Relaxed structures: Im-3m Li(100) on Pn-3m SiC2N4(100)

4 cells of Li(100) on 1 of SiC2N4(100), with [010] along [010]; the film is strained by −4.4% and −4.4% in the plane and +9.4% along its normal. The learned potential PET-MAD placed the film on the substrate, for up to three pairs of terminations. DFT then relaxed up to 6 Å on each side of the interface, with the rest of the substrate held and the rest of the film rigid, and the same atoms of each slab alone.

The interface (C12Li28N24Si6), relaxed in r2SCAN+rVV10:
70
Lattice="6.6394 0 0 0 6.6394 0 0 0 44.8" pbc="T T F"
N 6.25 0.354 7.145
C 5.962 1.147 7.956
N 5.722 2.094 8.825
Si 4.474 2.384 9.775
N 3.151 1.415 10.006
C 2.099 1.264 10.598
N 4.364 3.817 10.634
C 5.108 4.778 10.779
N 5.747 5.762 10.963
N 1.057 1.089 11.153
Si 0.055 0.045 12.035
N 5.674 0.966 12.964
N 0.966 5.674 12.964
C 4.98 1.66 13.658
C 1.66 4.98 13.658
N 4.286 2.354 14.352
N 2.354 4.286 14.352
Si 3.32 3.32 15.318
N 2.354 2.354 16.284
N 4.286 4.286 16.284
C 1.66 1.66 16.977
C 4.98 4.98 16.977
N 0.966 0.966 17.672
N 5.674 5.674 17.672
Si 0 0 18.637
N 5.674 0.966 19.603
N 0.966 5.674 19.603
C 4.98 1.66 20.297
C 1.66 4.98 20.297
N 4.286 2.354 20.991
N 2.354 4.286 20.991
Si 3.237 3.234 21.947
N 2.186 2.16 22.705
N 4.141 4.035 23.146
C 4.844 5.05 23.16
N 5.557 6.01 23.265
C 1.471 1.653 23.524
N 0.78 1.117 24.378
Si 5.656 0.661 24.512
Li 4.409 2.972 25.056
Li 1.486 6.394 25.801
N 6.111 3.792 25.877
C 6.035 4.987 25.927
N 5.973 6.243 25.987
Li 1.081 2.584 26.052
Li 4.156 0.374 26.688
Li 5.735 3.379 27.895
Li 6.352 0.157 28.051
Li 2.675 4.089 28.058
Li 2.476 0.836 28.538
Li 4.402 2.123 30.132
Li 0.815 2.258 30.144
Li 4.384 5.47 30.107
Li 0.993 5.373 30.227
Li 2.65 0.477 32.084
Li 5.969 0.477 32.084
Li 2.65 3.796 32.084
Li 5.969 3.796 32.084
Li 0.988 2.14 33.938
Li 4.308 2.14 33.938
Li 0.988 5.46 33.938
Li 4.308 5.46 33.938
Li 2.649 0.486 35.816
Li 5.969 0.486 35.816
Li 2.649 3.806 35.816
Li 5.969 3.806 35.816
Li 0.988 2.149 37.796
Li 4.308 2.149 37.796
Li 0.988 5.468 37.796
Li 4.308 5.468 37.796

The strained slab of Im-3m Li(100) alone (Li28), relaxed in r2SCAN+rVV10:
28
Lattice="6.6394 0 0 0 6.6394 0 0 0 25.6" pbc="T T F"
Li 1.039 2.028 7.089
Li 4.358 2.028 7.089
Li 1.039 5.348 7.089
Li 4.358 5.348 7.089
Li 2.699 0.366 9.069
Li 6.019 0.366 9.069
Li 2.699 3.686 9.069
Li 6.019 3.686 9.069
Li 1.04 2.021 10.948
Li 4.359 2.021 10.948
Li 1.04 5.34 10.948
Li 4.359 5.34 10.948
Li 2.7 0.356 12.799
Li 6.02 0.356 12.799
Li 2.7 3.676 12.799
Li 6.02 3.676 12.799
Li 1.039 2.02 14.653
Li 4.359 2.02 14.653
Li 1.039 5.34 14.653
Li 4.359 5.34 14.653
Li 2.7 0.366 16.531
Li 6.019 0.366 16.531
Li 2.7 3.686 16.531
Li 6.019 3.686 16.531
Li 1.039 2.028 18.511
Li 4.359 2.028 18.511
Li 1.039 5.348 18.511
Li 4.359 5.348 18.511
